Relaxed crystal structures

TaCoGe (Pnma), relaxed in PBEsol:
{"group": "Pnma", "cell": {"a": 6.244, "b": 3.71, "c": 7.062}, "sites": [["Ta", "4c", 0.0211, 0.25, 0.1835], ["Co", "4c", 0.1404, 0.25, 0.5629], ["Ge", "4c", 0.2691, 0.25, 0.8815]]}

TaCuGe (Pnma), relaxed in r2SCAN:
{"group": "Pnma", "cell": {"a": 6.353, "b": 3.717, "c": 7.402}, "sites": [["Ta", "4c", 0.0159, 0.25, 0.1632], ["Cu", "4c", 0.1598, 0.25, 0.5741], ["Ge", "4c", 0.2846, 0.25, 0.878]]}
